Relaxed surfaces of Fe5Te2Sb2 (P42/m)

Miller indices refer to the conventional cell with roughly a = 9.4 Å, c = 4.0 Å. A slab's termination, or an adsorbate's site, needn't be the most stable one. Unless it was free, the lattice is the bulk crystal's, which may come from another functional.

A (110) slab (20 Fe, 8 Sb and 8 Te atoms, net moment 52 μB), relaxed in r2SCAN:
36
Lattice="3.9578 0 0 0 13.3205 0 0 0 25.7717" pbc="T T F"
Te 0 4.797 7.232
Sb 1.979 11.615 7.333
Te 1.979 8.026 8.074
Sb 0 1.332 8.174
Fe 1.979 3.214 8.184
Fe 0 9.916 8.189
Fe 1.979 5.442 9.152
Fe 0 12.092 9.168
Fe 1.979 10.236 9.649
Fe 0 3.66 9.665
Fe 1.979 1.823 10.1
Fe 0 8.427 10.062
Te 1.979 12.573 10.973
Sb 0 5.971 11.112
Fe 0 10.603 11.106
Fe 1.979 4.1 11.154
Te 0 2.248 11.904
Sb 1.979 8.751 11.873
Sb 1.979 4.57 13.899
Te 0 11.073 13.868
Fe 1.979 9.221 14.618
Fe 0 2.717 14.665
Sb 0 7.349 14.66
Te 1.979 0.748 14.799
Fe 0 4.894 15.709
Fe 1.979 11.497 15.672
Fe 1.979 3.085 16.122
Fe 0 9.66 16.106
Fe 0 1.228 16.604
Fe 1.979 7.879 16.62
Fe 0 3.405 17.583
Fe 1.979 10.107 17.587
Sb 0 11.988 17.598
Te 1.979 5.294 17.697
Sb 1.979 1.705 18.438
Te 0 8.523 18.539

A (111) slab (40 Fe, 16 Sb and 16 Te atoms, net moment 108.9 μB), relaxed in r2SCAN with the first 27 atoms held:
72
Lattice="10.2167 0 0 1.5332 10.101 0 0 0 27.8174" pbc="T T F"
Fe 3.575 7.465 11.468
Fe 7.234 3.83 11.708
Te 7.905 9.577 11.935
Te 5.946 6.317 12.091
Fe 9.413 2.954 12.351
Fe 1.511 6.312 12.393
Sb 4.723 2.762 12.465
Sb 4.207 9.824 12.666
Fe 3.567 5.177 12.879
Fe 7.15 1.755 13.169
Fe 2.05 8.435 13.458
Sb 1.411 3.787 13.672
Sb 9.578 0.748 13.873
Fe 4.106 7.3 13.945
Fe 4.887 0.557 13.987
Te 9.888 7.295 14.246
Te 7.929 4.035 14.403
Fe 8.6 9.782 14.629
Fe 2.042 6.147 14.87
Fe 5.7 2.512 15.111
Te 6.371 8.259 15.337
Te 4.413 4.999 15.494
Fe 7.88 1.636 15.753
Fe 10.195 4.994 15.795
Sb 3.19 1.444 15.867
Sb 2.673 8.506 16.069
Fe 2.033 3.859 16.282
Te 10.432 4.636 6.6
Te 2.899 9.711 7.197
Te 7.269 7.489 7.836
Fe 10.223 2.4 7.925
Te 7.714 1.136 8.05
Fe 5.186 8.998 8.362
Fe 8.651 5.169 8.458
Fe 3.096 7.75 9.045
Fe 9.939 0.304 9.084
Sb 6.245 4.109 9.126
Fe 0.702 4.4 9.119
Fe 7.483 9.664 9.26
Sb 4.061 1.359 9.459
Fe 5.26 6.678 9.499
Fe 8.733 3.03 9.788
Sb 3.047 5.196 10.132
Fe 3.538 9.836 10.056
Fe 6.529 1.836 10.503
Sb 1.002 2.161 10.556
Fe 5.644 8.725 10.69
Te 11.347 8.517 10.814
Te 9.382 5.457 11.014
Fe 8.666 0.944 11.255
Fe 5.646 0.46 16.583
Sb 10.119 2.433 16.924
Fe 10.747 7.092 16.956
Sb 9.671 9.526 17.204
Fe 2.676 5.981 17.355
Fe 4.862 9.269 17.445
Te 8.229 5.96 17.465
Te 6.312 2.778 17.903
Fe 7.16 8.435 18.001
Fe 10.793 4.894 18.217
Fe 4.035 1.252 18.386
Fe 8.7 3.746 18.879
Te 4.913 6.899 18.878
Fe 6.551 0.384 19.001
Te 2.811 3.662 19.097
Fe 0.492 2.474 19.41
Sb 1.561 7.3 19.398
Sb 1.761 0.141 19.456
Fe 9.401 6.347 19.655
Fe 5.685 9.222 19.706
Sb 8.499 1.652 20.401
Sb 8.04 8.45 20.595

A (100) slab (20 Fe, 8 Sb and 8 Te atoms, net moment 51.5 μB), relaxed in r2SCAN with the first 21 atoms held:
36
Lattice="3.9578 0 0 0 9.419 0 0 0 33.6129" pbc="T T F"
Fe 1.979 3.887 11.396
Te 1.979 8.574 11.911
Sb 0 5.394 12.406
Fe 0 0.741 13.075
Fe 0 7.796 13.66
Sb 1.979 2.633 13.798
Fe 1.979 0 14.483
Sb 1.979 6.786 15.167
Fe 0 1.623 15.305
Fe 0 8.678 15.89
Sb 0 4.025 16.559
Te 1.979 0.845 17.054
Fe 1.979 5.532 17.569
Te 0 7.281 18.347
Fe 1.979 3.302 18.451
Fe 0 4.709 19.192
Fe 1.979 6.117 19.933
Te 0 2.138 20.037
Fe 1.979 3.887 20.815
Te 1.979 8.574 21.33
Sb 0 5.394 21.825
Sb 0 3.82 7.286
Fe 1.979 5.399 8.26
Te 0 7.111 8.729
Fe 1.979 3.225 9.096
Fe 0 4.666 9.858
Te 0 2.027 10.44
Fe 1.979 6.129 10.542
Fe 0 0.805 22.509
Fe 0 7.811 23.023
Sb 1.979 2.747 23.308
Fe 1.979 0.064 23.836
Fe 0 1.656 24.734
Sb 1.979 6.934 24.692
Fe 0 8.756 25.2
Te 1.979 0.791 26.445

A (320) slab (40 Fe, 16 Sb and 16 Te atoms, net moment 102 μB), relaxed in r2SCAN with the first 34 atoms held:
72
Lattice="3.9578 0 0 0 33.9606 0 0 0 27.583" pbc="T T F"
Sb 0 12.338 11.278
Fe 0 9.644 11.567
Fe 1.979 7.837 11.783
Fe 0 6.03 11.999
Fe 1.979 1.522 12.283
Sb 0 3.337 12.287
Sb 1.979 22.71 12.365
Te 0 33.596 12.606
Te 1.979 18.769 12.724
Fe 0 20.735 12.813
Fe 1.979 15.95 12.925
Fe 0 14.368 13.089
Fe 1.979 12.786 13.253
Fe 0 8.001 13.365
Te 1.979 9.966 13.454
Te 0 29.101 13.572
Sb 1.979 6.026 13.813
Sb 0 25.399 13.89
Fe 1.979 27.214 13.894
Fe 0 22.706 14.179
Fe 1.979 20.899 14.395
Fe 0 19.092 14.611
Fe 1.979 14.584 14.896
Sb 0 16.398 14.9
Sb 1.979 1.811 14.977
Te 0 12.697 15.218
Te 1.979 31.831 15.337
Fe 0 33.797 15.426
Fe 1.979 29.012 15.537
Fe 0 27.43 15.701
Fe 1.979 25.848 15.865
Fe 0 21.063 15.977
Te 1.979 23.028 16.066
Te 0 8.202 16.184
Sb 1.979 30.392 7.228
Te 1.979 26.697 7.491
Fe 0 28.593 7.784
Te 0 2.821 8.286
Sb 0 33.257 8.66
Fe 1.979 1.093 8.796
Fe 0 30.561 9.115
Fe 1.979 28.693 9.308
Fe 0 26.856 9.396
Sb 1.979 9.493 9.679
Te 1.979 5.832 9.937
Fe 1.979 2.955 10.332
Fe 0 7.67 10.254
Fe 0 1.311 10.528
Fe 1.979 33.622 10.673
Fe 0 28.767 10.811
Te 0 15.88 10.889
Te 1.979 30.811 10.933
Sb 1.979 26.694 11.189
Fe 1.979 14.139 11.322
Sb 0 4.372 16.336
Fe 1.979 6.152 16.515
Sb 1.979 19.252 16.499
Fe 0 1.779 16.818
Fe 1.979 0 16.967
Fe 0 32.103 17.176
Fe 1.979 27.644 17.474
Sb 0 29.417 17.576
Te 0 25.904 17.925
Fe 1.979 8.079 17.952
Fe 0 6.339 18.128
Fe 1.979 4.617 18.366
Fe 0 0.099 18.508
Te 1.979 1.884 18.923
Sb 1.979 32.249 19.057
Fe 1.979 6.587 19.741
Sb 0 8.466 19.797
Te 0 4.938 20.411

A (210) slab (30 Fe, 12 Sb and 12 Te atoms, net moment 77.1 μB), relaxed in r2SCAN with the first 24 atoms held:
54
Lattice="3.9578 0 0 0 21.0615 0 0 0 28.7816" pbc="T T F"
Sb 0 10.847 11.352
Te 0 14.559 11.495
Fe 1.979 12.646 11.581
Fe 0 6.285 12.885
Sb 1.979 4.27 13.085
Te 1.979 8.224 13.217
Fe 1.979 11.047 13.367
Fe 0 12.637 13.401
Fe 1.979 14.227 13.435
Te 1.979 17.05 13.585
Sb 1.979 21.004 13.717
Fe 0 18.989 13.917
Fe 1.979 12.627 15.221
Te 0 10.715 15.307
Sb 0 14.427 15.45
Fe 0 17.136 15.498
Fe 1.979 18.955 15.507
Fe 0 20.775 15.517
Sb 0 2.422 15.565
Te 0 6.134 15.708
Fe 1.979 4.222 15.794
Fe 0 18.922 17.097
Sb 1.979 16.907 17.297
Te 1.979 20.861 17.429
Te 0 1.778 7.341
Sb 0 19.259 7.457
Fe 1.979 0.047 7.805
Te 1.979 4.643 9.178
Fe 1.979 19.36 9.344
Fe 0 0.069 9.406
Fe 1.979 1.858 9.387
Sb 1.979 8.244 9.474
Fe 0 6.37 9.804
Fe 1.979 0.061 10.988
Te 0 18.96 11.033
Fe 0 4.493 11.277
Fe 1.979 6.297 11.339
Sb 0 1.84 11.395
Fe 0 8.162 11.353
Fe 1.979 2.617 17.575
Fe 0 4.224 17.574
Fe 1.979 5.849 17.632
Te 1.979 8.682 17.725
Sb 1.979 12.796 17.965
Fe 0 10.695 18.089
Fe 1.979 4.237 19.358
Te 0 2.465 19.626
Fe 0 8.722 19.562
Fe 1.979 10.591 19.593
Sb 0 5.996 19.679
Fe 0 12.427 19.721
Fe 0 10.514 21.12
Sb 1.979 8.658 21.454
Te 1.979 12.367 21.626

A (120) slab (30 Fe, 12 Sb and 12 Te atoms, net moment 77 μB), relaxed in r2SCAN with the first 32 atoms held:
54
Lattice="3.9578 0 0 0 21.0615 0 0 0 30.1499" pbc="T T F"
Te 1.979 6.713 11.352
Te 0 9.959 11.53
Fe 0 12.637 11.924
Te 0 15.315 12.318
Te 1.979 18.561 12.496
Fe 0 5.234 12.569
Fe 1.979 11.175 13.008
Fe 0 7.611 13.103
Fe 1.979 13.564 13.216
Sb 0 0.565 13.475
Sb 1.979 3.657 13.465
Fe 1.979 6.318 14.03
Sb 1.979 8.98 14.595
Sb 0 12.072 14.585
Fe 1.979 20.134 14.844
Fe 0 5.026 14.957
Fe 1.979 1.461 15.052
Fe 0 7.403 15.492
Te 1.979 15.137 15.565
Te 0 18.384 15.742
Fe 0 0 16.136
Te 0 2.678 16.53
Te 1.979 5.924 16.708
Fe 0 13.659 16.781
Fe 1.979 19.6 17.22
Fe 0 16.035 17.315
Fe 1.979 0.927 17.428
Sb 0 8.99 17.687
Sb 1.979 12.082 17.677
Fe 1.979 14.743 18.242
Sb 1.979 17.404 18.807
Sb 0 20.497 18.798
Te 1.979 19.334 7.185
Fe 0 17.824 8.333
Fe 0 20.111 8.954
Sb 1.979 16.232 9.131
Sb 0 13.018 9.278
Fe 1.979 18.863 9.852
Sb 1.979 0.465 10.229
Fe 1.979 11.73 10.686
Fe 0 17.604 10.699
Fe 1.979 14.098 10.839
Fe 0 19.995 11.326
Fe 1.979 7.515 19.027
Fe 1.979 9.902 19.245
Fe 0 13.45 19.185
Fe 0 15.821 19.67
Te 0 5.853 20.222
Fe 0 8.55 20.294
Te 0 11.18 20.945
Te 1.979 14.549 20.932
Fe 1.979 7.199 21.399
Fe 1.979 9.52 21.614
Sb 0 8.188 22.974

A (310) slab (40 Fe, 16 Sb and 16 Te atoms, net moment 102.2 μB), relaxed in r2SCAN with the first 44 atoms held:
72
Lattice="3.9578 0 0 0 29.7855 0 0 0 30.6478" pbc="T T F"
Sb 0 29.779 11.703
Fe 0 2.668 12.133
Fe 1.979 17.791 12.142
Fe 1.979 4.468 12.4
Fe 0 19.361 12.4
Fe 0 6.268 12.667
Fe 1.979 20.93 12.658
Sb 0 8.943 13.097
Te 1.979 23.703 13.206
Fe 1.979 10.692 13.578
Te 0 12.597 13.764
Fe 0 25.576 13.809
Sb 1.979 2.186 13.882
Sb 1.979 27.599 13.896
Fe 0 4.21 13.969
Te 0 17.188 14.015
Fe 1.979 19.094 14.2
Te 1.979 6.083 14.572
Sb 0 20.843 14.681
Fe 1.979 8.856 15.12
Fe 0 23.518 15.112
Fe 0 10.425 15.378
Fe 1.979 25.318 15.378
Fe 1.979 11.994 15.637
Fe 0 27.118 15.645
Sb 0 0.007 16.076
Te 1.979 14.767 16.185
Fe 1.979 1.756 16.557
Te 0 3.662 16.742
Fe 0 16.64 16.788
Sb 1.979 18.663 16.875
Sb 1.979 23.036 16.861
Fe 0 25.059 16.948
Te 0 8.253 16.993
Fe 1.979 10.158 17.178
Te 1.979 26.932 17.551
Sb 0 11.907 17.66
Fe 0 14.582 18.09
Fe 1.979 29.705 18.099
Fe 0 1.489 18.357
Fe 1.979 16.382 18.357
Fe 1.979 3.059 18.615
Fe 0 18.182 18.624
Te 1.979 5.832 19.163
Sb 0 26.641 7.403
Te 0 0.45 7.745
Fe 1.979 28.442 7.946
Fe 1.979 26.545 9.297
Fe 0 28.257 9.559
Fe 1.979 0.233 9.759
Te 1.979 3.059 10.059
Sb 0 17.729 10.263
Te 0 21.357 10.606
Fe 1.979 19.582 10.66
Sb 1.979 6.625 10.813
Fe 0 4.71 10.881
Te 0 25.916 10.923
Fe 1.979 28.06 11.173
Fe 0 7.779 19.761
Sb 1.979 9.871 19.91
Fe 0 16.155 19.868
Sb 1.979 14.246 19.953
Fe 1.979 1.236 20.122
Te 0 29.231 20.115
Te 1.979 17.976 20.523
Sb 0 2.93 20.687
Fe 0 5.643 20.986
Fe 1.979 7.492 21.249
Fe 0 9.291 21.601
Sb 1.979 5.337 22.847
Fe 0 7.223 22.758
Te 1.979 9.001 23.487

A (121) slab (40 Fe, 16 Sb and 16 Te atoms, net moment 110 μB), relaxed in r2SCAN with the first 29 atoms held:
72
Lattice="10.2167 0 0 3.0664 11.9152 0 0 0 25.5741" pbc="T T F"
Te 11.312 4.309 10.562
Fe 8.941 5.587 10.832
Fe 5.366 11.544 10.832
Te 6.571 6.865 11.102
Sb 10.089 0.795 11.219
Fe 4.563 1.012 11.273
Fe 11.005 6.956 11.389
Fe 8.95 8.183 11.532
Fe 2.383 2.035 11.639
Te 4.612 3.696 11.882
Sb 11.106 9.741 11.894
Sb 8.31 3.668 12.654
Te 4.587 9.712 12.665
Fe 6.816 11.374 12.909
Fe 10.466 5.226 13.016
Fe 8.411 6.452 13.159
Fe 1.57 0.482 13.275
Sb 6.26 0.698 13.329
Te 2.629 6.544 13.446
Fe 3.833 1.864 13.716
Fe 10.475 7.822 13.716
Te 8.104 9.1 13.986
Sb 1.406 3.03 14.103
Fe 6.096 3.246 14.158
Fe 12.539 9.191 14.273
Fe 10.483 10.417 14.416
Fe 3.916 4.27 14.523
Sb 9.573 0.06 14.778
Te 6.145 5.931 14.767
Te 9.356 3.002 6.492
Te 5.199 4.645 7.362
Sb 6.721 8.473 7.397
Sb 12.031 10.698 7.821
Fe 7.316 3.289 8.165
Fe 4.087 9.241 8.164
Fe 9.121 1.397 8.445
Fe 6.144 10.701 8.521
Fe 9.419 4.489 8.605
Fe 7.328 5.827 8.592
Te 2.945 1.398 8.734
Fe 5.187 6.915 8.707
Sb 9.48 7.236 8.708
Fe 3.927 11.722 8.894
Fe 5.006 2.94 9.313
Fe 11.195 8.891 9.517
Te 2.937 7.254 9.691
Sb 6.908 1.252 9.919
Fe 5.389 9.066 10.101
Fe 8.984 2.964 10.298
Fe 6.866 4.191 10.345
Fe 3.073 10.01 10.317
Sb 7.861 10.401 10.441
Sb 9.813 5.854 15.499
Te 6.212 11.913 15.558
Fe 11.905 7.371 15.805
Fe 5.263 1.761 15.862
Fe 9.907 8.701 16.164
Fe 3.061 2.778 16.253
Sb 7.741 2.893 16.33
Fe 11.992 10.002 16.489
Fe 5.421 4.202 16.689
Fe 3.919 11.431 16.81
Fe 7.618 5.452 16.896
Sb 3.069 5.377 16.979
Fe 8.929 0.676 17.144
Te 9.709 11.298 17.08
Fe 5.498 6.684 17.177
Sb 0.869 1.981 17.591
Te 3.975 8.957 17.643
Te 7.855 7.669 18.104
Sb 11.433 8.014 18.279
Te 4.645 2.426 18.359
